Relaxed crystal structures

Hf3GeC2 (P63/mmc), relaxed in r2SCAN:
{"group": "P6_3/mmc", "cell": {"a": 3.307, "c": 18.679}, "sites": [["Hf", "2a", 0, 0, 0], ["Hf", "4f", "1/3", "2/3", 0.1366], ["Ge", "2b", 0, 0, 0.25], ["C", "4f", "1/3", "2/3", 0.5736]]}

Sc3AlC2 (P63/mmc), relaxed in r2SCAN:
{"group": "P6_3/mmc", "cell": {"a": 3.312, "c": 20.695}, "sites": [["Sc", "2a", 0, 0, 0], ["Sc", "4f", "1/3", "2/3", 0.1225], ["Al", "2b", 0, 0, 0.25], ["C", "4f", "1/3", "2/3", 0.5697]]}
